Relaxed surfaces of CoRh2S4 (C2/m)

Miller indices refer to the conventional cell with roughly a = 10.2 Å, b = 10.6 Å, c = 6.1 Å, beta = 107.5°. A slab's termination, or an adsorbate's site, needn't be the most stable one. Unless it was free, the lattice is the bulk crystal's, which may come from another functional.

A (100) slab (9 Co, 18 Rh and 36 S atoms), relaxed in r2SCAN+rVV10:
63
Lattice="6.1062 0 0 0 10.6003 0 0 0 26.9795" pbc="T T F"
S 5.457 2.262 7.196
S 5.457 8.339 7.196
Rh 1.493 1.687 7.409
S 2.546 3.693 7.406
S 2.546 6.907 7.406
Rh 1.493 8.913 7.409
S 5.577 5.3 7.508
Rh 5.237 0 7.599
S 2.94 0 7.736
Co 4.526 3.646 8.657
Co 1.454 5.3 8.701
Co 4.526 6.954 8.657
S 6.013 0 9.617
S 3.472 5.3 9.731
S 0.348 3.691 9.815
S 0.348 6.909 9.815
Rh 3.787 0 10.042
Rh 1.386 1.611 10.013
S 3.53 2.294 10.046
S 3.53 8.306 10.046
Rh 1.386 8.989 10.013
Rh 3.805 5.3 12.047
S 4.059 3.029 12.052
Rh 0.095 3.733 12.143
Rh 0.095 6.868 12.143
S 4.059 7.572 12.052
S 1.111 1.646 12.327
S 1.111 8.955 12.327
S 4.07 0 12.374
S 1.612 5.3 12.639
Co 0 0 13.49
Co 3.053 1.652 13.49
Co 3.053 8.948 13.49
S 4.494 5.3 14.341
S 2.036 0 14.605
S 4.996 1.646 14.652
S 4.996 8.955 14.652
Rh 6.011 3.733 14.836
Rh 6.011 6.868 14.836
S 2.047 3.029 14.928
Rh 2.302 5.3 14.932
S 2.047 7.572 14.928
Rh 2.319 0 16.937
S 2.576 2.294 16.934
S 2.576 8.306 16.934
Rh 4.72 1.611 16.967
Rh 4.72 8.989 16.967
S 5.758 3.691 17.165
S 2.634 5.3 17.248
S 5.758 6.909 17.165
S 0.093 0 17.362
Co 1.58 3.646 18.323
Co 4.653 5.3 18.278
Co 1.58 6.954 18.323
S 3.166 0 19.243
Rh 0.869 0 19.381
S 0.529 5.3 19.471
Rh 4.613 1.687 19.571
S 3.56 3.693 19.574
S 3.56 6.907 19.574
Rh 4.613 8.913 19.571
S 0.649 2.262 19.784
S 0.649 8.339 19.784

A (001) slab (6 Co, 12 Rh and 24 S atoms), relaxed in r2SCAN+rVV10 with the first 18 atoms held:
42
Lattice="7.3453 0 0 -0.3036 7.339 0 0 0 25.0832" pbc="T T F"
S 0.311 0.324 10.746
S 5.698 2.653 10.852
S 2.415 5.803 10.852
Rh 4.025 4.195 11.085
Co 5.533 0.492 11.412
Co 0.263 5.548 11.412
Rh 1.77 1.845 11.738
S 3.381 0.238 11.972
S 0.098 3.388 11.972
S 5.485 5.716 12.078
S 3.158 3.291 13.005
S 5.932 0.87 13.616
S 0.625 5.962 13.616
Rh 2.504 0.33 14.048
Rh 0.226 2.515 14.048
Co 5.796 6.04 14.329
Rh 4.323 2.226 14.61
Rh 2.046 4.412 14.61
S 3.881 4.045 7.365
S 7.24 2.133 7.915
S 1.832 7.322 7.915
Rh 3.639 1.762 8.246
Rh 1.61 3.708 8.246
Co 0.083 0.086 8.653
Rh 5.579 3.512 8.754
Rh 3.278 5.719 8.754
S 5.151 0.109 9.127
S -0.104 5.151 9.127
S 2.633 2.745 9.889
S 5.968 3.857 14.984
S 3.607 6.122 14.984
S 1.456 1.518 15.632
S 6.123 6.381 16.598
S 4.48 1.385 16.766
S 1.199 4.533 16.766
Rh 2.764 2.881 16.953
Co 6.361 4.234 17.073
Co 3.968 6.53 17.073
Rh 0.564 0.588 17.385
S 4.284 4.465 17.709
S 6.297 2.14 17.774
S 1.878 6.38 17.774

A (13-1) slab (12 Co, 24 Rh and 48 S atoms), relaxed in r2SCAN+rVV10:
84
Lattice="10.2041 0 0 -2.3118 10.2078 0 0 0 25.8173" pbc="T T F"
S 4.993 2.428 7.127
S 5.399 5.847 7.499
S 6.379 8.915 7.646
S 1.759 9.198 7.773
S 9.383 2.02 7.858
Rh 4.086 9.038 7.898
S -0.098 5.238 7.967
Rh 7.208 2.744 8.184
Rh 3.308 6.261 8.243
Co 7.013 6.959 8.433
Rh 0.749 7.281 8.514
Co 10.162 0.063 8.572
Co 0.807 3.374 8.621
S 8.034 4.951 8.578
Rh 4.709 3.936 8.736
Rh 4.152 1.074 8.907
S 6.428 0.813 8.96
S -1.427 8.206 8.97
S 1.744 1.411 9.094
S 2.565 4.489 9.364
S 3.862 7.809 9.633
S 6.008 7.354 10.25
S 9.452 0.367 10.571
S 0.179 3.599 10.641
Rh 8.089 3.925 10.696
S 1.069 6.981 10.733
S 5.715 4.046 10.798
S 4.047 0.018 10.967
Rh 7.276 1.209 10.99
Co 0.949 1.628 11.296
Rh -1.047 7.801 11.286
Rh 4.811 2.086 11.462
Co 1.843 4.929 11.45
Co 2.791 8.298 11.464
S -0.306 9.907 11.71
S 8.171 5.865 11.924
Rh 6.69 8.722 11.867
Rh 5.817 5.963 12.032
S 2.667 2.894 12.09
S 3.515 6.314 12.24
S 4.512 9.569 12.279
S 8.001 2.605 12.603
S -0.109 2.099 13.214
S 1.068 5.343 13.539
S 2.065 8.598 13.578
S 5.225 1.81 13.727
Rh -0.237 8.949 13.785
Rh -1.11 6.19 13.95
S 7.613 9.047 13.894
S 5.886 5.005 14.107
Rh 3.081 2.618 14.355
Co 2.789 6.614 14.354
Co 3.737 9.983 14.367
Co 6.944 3.076 14.522
Rh 6.627 7.11 14.532
Rh 0.616 3.494 14.827
S 3.845 4.686 14.851
S 2.177 0.658 15.019
Rh 10.007 0.779 15.121
S 4.512 7.931 15.084
S 7.713 1.105 15.177
S 8.644 4.337 15.247
S -0.427 7.557 15.567
S 1.719 7.102 16.185
S 5.327 0.215 16.453
S 6.148 3.293 16.723
S 7.007 6.706 16.848
Rh 3.74 3.63 16.911
S 1.464 3.891 16.857
Rh 3.184 0.768 17.082
Co 7.086 1.329 17.196
Co 7.934 4.641 17.245
S 7.75 9.961 17.239
Rh 4.831 7.631 17.303
Co -1.433 7.952 17.385
Rh 0.685 1.96 17.633
Rh 2.272 8.651 17.574
Rh 1.494 5.874 17.919
S 5.679 9.674 17.85
S 8.714 2.684 17.96
S 3.821 5.714 18.044
S -0.799 5.997 18.171
S 0.181 9.065 18.318
S 2.899 2.275 18.691

A (22-1) slab (12 Co, 24 Rh and 48 S atoms), relaxed in r2SCAN+rVV10:
84
Lattice="7.3453 0 0 -2.7957 12.5965 0 0 0 28.1978" pbc="T T F"
S -0.815 10.133 7.318
S 2.241 10.215 7.421
S 7.062 0.159 7.615
S 2.65 1.366 7.866
Rh 0.613 11.747 8.05
Co 0.505 1.982 8.529
Rh 0.636 8.803 8.518
S 5.797 2.867 8.553
S 0.941 4.19 8.74
Rh -1.744 11.448 8.927
Co 6.184 4.886 9.243
Rh 3.083 11.445 9.215
S 4.095 5.66 9.261
Rh 4.323 1.367 9.536
S -0.879 7.29 9.455
Co 4.312 7.77 9.795
S 2.189 8.128 10.046
S 4.546 9.96 10.203
S 0.133 11.884 10.26
Rh 2.384 4.592 10.535
S 0.408 1.736 10.582
Rh 1.334 10.079 10.748
S 5.928 0.458 10.862
S 3.447 2.73 11.043
S 1.487 6.499 11.288
S -1.018 4.76 11.356
Rh 2.154 0.878 11.77
Co -0.651 6.95 11.759
S 4.591 7.622 11.911
Rh 0.595 3.327 12.137
S -0.271 9.141 12.22
Co 4.844 9.83 12.427
Rh 4.632 3.756 12.636
S 2.653 10.504 12.637
Rh 3.097 6.128 12.874
S -2.166 12.041 12.923
Co 5.827 0.112 13.038
S 3.695 0.531 13.443
S 6.25 2.304 13.499
S 1.71 4.436 13.763
S -0.838 6.65 13.966
Rh 2.825 2.494 14.106
Rh 1.085 9.494 14.092
S 4.749 5.338 14.231
S 2.201 7.552 14.434
S 5.006 9.684 14.699
S 0.215 11.457 14.755
Co -1.916 11.876 15.16
Rh 0.814 5.86 15.324
S 3.281 12.543 15.275
S 1.258 1.484 15.561
Rh -0.721 8.232 15.562
Co 6.413 2.158 15.771
S 4.182 2.847 15.978
Rh 3.316 8.661 16.061
S -0.68 4.366 16.287
Co 4.562 5.038 16.439
Rh 1.757 11.11 16.428
S 4.929 7.228 16.842
S 2.424 5.489 16.91
S 0.464 9.258 17.155
S -2.018 11.53 17.336
Rh 2.577 1.909 17.45
S 3.503 10.252 17.615
Rh 1.527 7.396 17.663
S 3.777 0.104 17.937
S 6.71 2.028 17.994
S 1.722 3.86 18.152
Co -0.401 4.218 18.403
S 4.79 4.698 18.743
Rh -0.413 10.621 18.662
S -0.184 6.328 18.937
Rh 0.828 0.543 18.983
Co 5.073 7.102 18.955
Rh 5.655 0.54 19.271
S 2.97 7.798 19.458
S -1.886 9.122 19.645
Rh 3.275 3.185 19.68
Co 3.405 10.007 19.669
Rh 3.297 0.241 20.148
S 1.261 10.622 20.332
S 4.194 11.829 20.583
S 1.67 1.773 20.777
S 4.725 1.855 20.88
